Relaxed structures from a DFT study of these cases:
- Nb (Im-3m)
- pseudomorphic Nb on bare TiN(111), ending in Ti

They can include metastable forms and reference structures, such as a clean host or a free molecule. Learned potentials proposed many of the starting structures, and made any amorphous part.

Whole layers (N3NbOTi4, net moment 0.3 μB), relaxed in r2SCAN+rVV10 with the first 4 atoms held:
9
Lattice="2.5869 -1.4935 0 0 2.9871 0 0 0 30.2" pbc="T T F"
O 0 0 2
Ti 1.725 0 2.95
N 0.862 1.494 4.169
Ti 0 0 5.389
N 1.723 -0.002 6.625
Ti 0.853 1.477 7.858
N 2.584 1.489 9.055
Ti 1.742 0.03 10.247
Nb 0.526 0.911 12.6

Whole layers (N3NbOTi4, net moment 0.5 μB), relaxed in r2SCAN+rVV10 with the first 4 atoms held:
9
Lattice="2.5869 -1.4935 0 0 2.9871 0 0 0 30.2" pbc="T T F"
O 0 0 2
Ti 1.725 0 2.95
N 0.862 1.494 4.169
Ti 0 0 5.389
N 1.725 0 6.621
Ti 0.862 1.493 7.843
N 0 0 9.073
Ti 1.725 0 10.234
Nb 0.863 1.493 12.631

Whole layers (N3NbOTi4, net moment 1.6 μB), relaxed in r2SCAN+rVV10 with the first 4 atoms held:
9
Lattice="2.5869 -1.4935 0 0 2.9871 0 0 0 30.2" pbc="T T F"
O 0 0 2
Ti 1.725 0 2.95
N 0.862 1.494 4.169
Ti 0 0 5.389
N 1.725 0 6.627
Ti 0.862 1.494 7.856
N 0 0 9.081
Ti 1.725 0 10.21
Nb 1.725 0 12.87

Whole layers (N3NbOTi4, net moment 0.3 μB), relaxed in r2SCAN+rVV10 with the first 4 atoms held:
9
Lattice="2.5869 -1.4935 0 0 2.9871 0 0 0 30.2" pbc="T T F"
O 0 0 2
Ti 1.725 0 2.95
N 0.862 1.494 4.169
Ti 0 0 5.389
N 1.723 0.002 6.625
Ti 0.853 1.51 7.858
N 2.584 -1.488 9.056
Ti 1.742 -0.029 10.248
Nb 0.525 2.077 12.6

Whole layers (N3NbOTi4), relaxed in PBEsol with the first 4 atoms held:
9
Lattice="2.5869 -1.4935 0 0 2.9871 0 0 0 30.2" pbc="T T F"
O 0 0 2
Ti 1.725 0 2.95
N 0.862 1.494 4.169
Ti 0 0 5.389
N 1.724 -0.002 6.613
Ti 0.854 1.48 7.835
N 2.585 1.491 9.031
Ti 1.74 0.027 10.196
Nb 0.511 0.884 12.531

Whole layers (N3NbOTi4), relaxed in rev-vdW-DF2 with the first 4 atoms held:
9
Lattice="2.5869 -1.4935 0 0 2.9871 0 0 0 30.2" pbc="T T F"
O 0 0 2
Ti 1.725 0 2.95
N 0.862 1.494 4.169
Ti 0 0 5.389
N 1.723 -0.003 6.63
Ti 0.853 1.477 7.863
N 2.584 1.489 9.069
Ti 1.739 0.026 10.254
Nb 0.511 0.888 12.604

Whole layers (N3NbOTi4), relaxed in RPBE with the first 4 atoms held:
9
Lattice="2.5869 -1.4935 0 0 2.9871 0 0 0 30.2" pbc="T T F"
O 0 0 2
Ti 1.725 0 2.95
N 0.862 1.494 4.169
Ti 0 0 5.389
N 1.723 -0.004 6.659
Ti 0.852 1.475 7.912
N 2.583 1.487 9.136
Ti 1.739 0.025 10.339
Nb 0.516 0.895 12.732

Whole layers (N3Nb2OTi4), relaxed in r2SCAN+rVV10 with the first 4 atoms held:
10
Lattice="2.5869 -1.4935 0 0 2.9871 0 0 0 30.2" pbc="T T F"
O 0 0 2
Ti 1.725 0 2.95
N 0.862 1.494 4.169
Ti 0 0 5.389
N 1.725 0.003 6.624
Ti 0.865 1.495 7.855
N 0.003 0.002 9.071
Ti 1.729 0.013 10.232
Nb 0.714 1.122 12.664
Nb 0.702 2.559 14.972

Whole layers (N3Nb2OTi4), relaxed in r2SCAN+rVV10 with the first 4 atoms held:
10
Lattice="2.5869 -1.4935 0 0 2.9871 0 0 0 30.2" pbc="T T F"
O 0 0 2
Ti 1.725 0 2.95
N 0.862 1.494 4.169
Ti 0 0 5.389
N 1.727 0.002 6.625
Ti 0.862 1.496 7.855
N 0 0.002 9.07
Ti 1.734 0.01 10.232
Nb 0.609 1.163 12.663
Nb 1.859 1.87 14.973

Whole layers (N3Nb2OTi4), relaxed in r2SCAN+rVV10 with the first 4 atoms held:
10
Lattice="2.5869 -1.4935 0 0 2.9871 0 0 0 30.2" pbc="T T F"
O 0 0 2
Ti 1.725 0 2.95
N 0.862 1.494 4.169
Ti 0 0 5.389
N 1.726 0.004 6.625
Ti 0.862 1.495 7.863
N 0 0.002 9.066
Ti 1.731 0.013 10.238
Nb 0.526 0.915 12.645
Nb 1.826 0.18 14.891

Whole layers (N3Nb2OTi4, net moment 0.2 μB), relaxed in r2SCAN+rVV10 with the first 4 atoms held:
10
Lattice="2.5869 -1.4935 0 0 2.9871 0 0 0 30.2" pbc="T T F"
O 0 0 2
Ti 1.725 0 2.95
N 0.862 1.494 4.169
Ti 0 0 5.389
N 1.723 -0.003 6.622
Ti 0.862 1.493 7.862
N 2.586 1.492 9.062
Ti 1.72 -0.008 10.227
Nb 2.292 0.983 12.64
Nb 0.24 0.415 14.969

Whole layers (N3Nb2OTi4), relaxed in r2SCAN+rVV10 with the first 4 atoms held:
10
Lattice="2.5869 -1.4935 0 0 2.9871 0 0 0 30.2" pbc="T T F"
O 0 0 2
Ti 1.725 0 2.95
N 0.862 1.494 4.169
Ti 0 0 5.389
N 1.725 0 6.619
Ti 0.863 1.492 7.866
N 2.586 -1.492 9.066
Ti 1.724 0.002 10.215
Nb 2.473 -1.296 12.701
Nb 1.178 0.946 15.008

Whole layers (N3Nb2OTi4), relaxed in r2SCAN+rVV10 with the first 4 atoms held:
10
Lattice="2.5869 -1.4935 0 0 2.9871 0 0 0 30.2" pbc="T T F"
O 0 0 2
Ti 1.725 0 2.95
N 0.862 1.494 4.169
Ti 0 0 5.389
N 1.727 -0.003 6.625
Ti 0.863 1.493 7.862
N 0.001 2.986 9.066
Ti 1.732 -0.013 10.238
Nb 0.528 2.072 12.645
Nb 1.828 -0.179 14.892

Whole layers (N3Nb2OTi4), relaxed in PBEsol with the first 4 atoms held:
10
Lattice="2.5869 -1.4935 0 0 2.9871 0 0 0 30.2" pbc="T T F"
O 0 0 2
Ti 1.725 0 2.95
N 0.862 1.494 4.169
Ti 0 0 5.389
N 1.727 0.004 6.612
Ti 0.864 1.497 7.84
N 0.002 0.004 9.043
Ti 1.732 0.012 10.185
Nb 0.502 0.869 12.572
Nb 1.8 0.132 14.753

Whole layers (N3Nb2OTi4), relaxed in rev-vdW-DF2 with the first 4 atoms held:
10
Lattice="2.5869 -1.4935 0 0 2.9871 0 0 0 30.2" pbc="T T F"
O 0 0 2
Ti 1.725 0 2.95
N 0.862 1.494 4.169
Ti 0 0 5.389
N 1.726 0.003 6.63
Ti 0.863 1.494 7.868
N 0.001 0.002 9.08
Ti 1.732 0.012 10.245
Nb 0.518 0.89 12.647
Nb 1.816 0.153 14.879

Whole layers (N3Nb2OTi4), relaxed in RPBE with the first 4 atoms held:
10
Lattice="2.5869 -1.4935 0 0 2.9871 0 0 0 30.2" pbc="T T F"
O 0 0 2
Ti 1.725 0 2.95
N 0.862 1.494 4.169
Ti 0 0 5.389
N 1.725 0.001 6.659
Ti 0.861 1.49 7.916
N 2.586 1.492 9.147
Ti 1.73 0.009 10.331
Nb 0.534 0.921 12.792
Nb 1.833 0.182 15.091

Whole layers (N3Nb3OTi4), relaxed in r2SCAN+rVV10 with the first 4 atoms held:
11
Lattice="2.5869 -1.4935 0 0 2.9871 0 0 0 30.2" pbc="T T F"
O 0 0 2
Ti 1.725 0 2.95
N 0.862 1.494 4.169
Ti 0 0 5.389
N 1.726 0 6.625
Ti 0.86 1.486 7.857
N 2.586 1.491 9.064
Ti 1.732 0.014 10.238
Nb 0.545 1.037 12.639
Nb 1.747 0.382 15.047
Nb 0.437 2.601 17.367

Whole layers (N3Nb3OTi4), relaxed in r2SCAN+rVV10 with the first 4 atoms held:
11
Lattice="2.5869 -1.4935 0 0 2.9871 0 0 0 30.2" pbc="T T F"
O 0 0 2
Ti 1.725 0 2.95
N 0.862 1.494 4.169
Ti 0 0 5.389
N 1.724 -0.002 6.625
Ti 0.869 1.489 7.857
N 0.003 2.983 9.065
Ti 1.709 -0.004 10.238
Nb 1.424 1.53 12.64
Nb 1.394 0.149 15.048
Nb 0.126 2.392 17.368

Whole layers (N3Nb3OTi4), relaxed in r2SCAN+rVV10 with the first 4 atoms held:
11
Lattice="2.5869 -1.4935 0 0 2.9871 0 0 0 30.2" pbc="T T F"
O 0 0 2
Ti 1.725 0 2.95
N 0.862 1.494 4.169
Ti 0 0 5.389
N 1.726 0.003 6.623
Ti 0.861 1.491 7.857
N 0.001 0 9.065
Ti 1.734 0.015 10.233
Nb 0.551 0.952 12.64
Nb 1.854 0.22 14.972
Nb 0.562 0.969 17.222

Whole layers (N3Nb3OTi4), relaxed in r2SCAN+rVV10 with the first 4 atoms held:
11
Lattice="2.5869 -1.4935 0 0 2.9871 0 0 0 30.2" pbc="T T F"
O 0 0 2
Ti 1.725 0 2.95
N 0.862 1.494 4.169
Ti 0 0 5.389
N 1.722 0 6.624
Ti 0.866 1.493 7.857
N 0 0 9.065
Ti 1.709 0 10.233
Nb 1.498 1.493 12.64
Nb 1.484 -0.002 14.971
Nb 1.484 1.49 17.221

Whole layers (N3Nb3OTi4), relaxed in r2SCAN+rVV10 with the first 4 atoms held:
11
Lattice="2.5869 -1.4935 0 0 2.9871 0 0 0 30.2" pbc="T T F"
O 0 0 2
Ti 1.725 0 2.95
N 0.862 1.494 4.169
Ti 0 0 5.389
N 1.725 0 6.625
Ti 0.86 1.501 7.856
N 2.586 -1.49 9.064
Ti 1.732 -0.013 10.238
Nb 0.543 1.954 12.639
Nb 1.747 -0.374 15.047
Nb 0.437 0.393 17.367

Whole layers (N3Nb3OTi4), relaxed in r2SCAN+rVV10 with the first 4 atoms held:
11
Lattice="2.5869 -1.4935 0 0 2.9871 0 0 0 30.2" pbc="T T F"
O 0 0 2
Ti 1.725 0 2.95
N 0.862 1.494 4.169
Ti 0 0 5.389
N 1.726 -0.003 6.624
Ti 0.861 1.495 7.857
N 0 2.986 9.065
Ti 1.733 -0.016 10.233
Nb 0.548 2.033 12.641
Nb 1.847 -0.222 14.972
Nb 0.554 2.015 17.223

Whole layers (N3Nb3OTi4), relaxed in r2SCAN+rVV10 with the first 4 atoms held:
11
Lattice="2.5869 -1.4935 0 0 2.9871 0 0 0 30.2" pbc="T T F"
O 0 0 2
Ti 1.725 0 2.95
N 0.862 1.494 4.169
Ti 0 0 5.389
N 1.725 0.001 6.624
Ti 0.871 1.496 7.857
N 0.004 0.002 9.063
Ti 1.711 0.001 10.238
Nb 1.414 1.447 12.639
Nb 1.38 -0.175 15.046
Nb 0.114 0.568 17.366

Whole layers (N3Nb3OTi4), relaxed in PBEsol with the first 4 atoms held:
11
Lattice="2.5869 -1.4935 0 0 2.9871 0 0 0 30.2" pbc="T T F"
O 0 0 2
Ti 1.725 0 2.95
N 0.862 1.494 4.169
Ti 0 0 5.389
N 1.726 0.003 6.61
Ti 0.862 1.493 7.834
N 0.001 0.002 9.042
Ti 1.732 0.014 10.181
Nb 0.527 0.914 12.575
Nb 1.826 0.178 14.862
Nb 0.533 0.928 17.073

Whole layers (N3Nb3OTi4), relaxed in rev-vdW-DF2 with the first 4 atoms held:
11
Lattice="2.5869 -1.4935 0 0 2.9871 0 0 0 30.2" pbc="T T F"
O 0 0 2
Ti 1.725 0 2.95
N 0.862 1.494 4.169
Ti 0 0 5.389
N 1.726 0.002 6.628
Ti 0.86 1.49 7.863
N 2.587 -1.494 9.08
Ti 1.731 0.012 10.24
Nb 0.531 0.922 12.648
Nb 1.829 0.183 14.974
Nb 0.535 0.928 17.223

Whole layers (N3Nb3OTi4), relaxed in RPBE with the first 4 atoms held:
11
Lattice="2.5869 -1.4935 0 0 2.9871 0 0 0 30.2" pbc="T T F"
O 0 0 2
Ti 1.725 0 2.95
N 0.862 1.494 4.169
Ti 0 0 5.389
N 1.725 0.002 6.658
Ti 0.86 1.49 7.912
N 2.587 -1.493 9.148
Ti 1.731 0.013 10.326
Nb 0.554 0.963 12.791
Nb 1.853 0.227 15.182
Nb 0.561 0.976 17.482
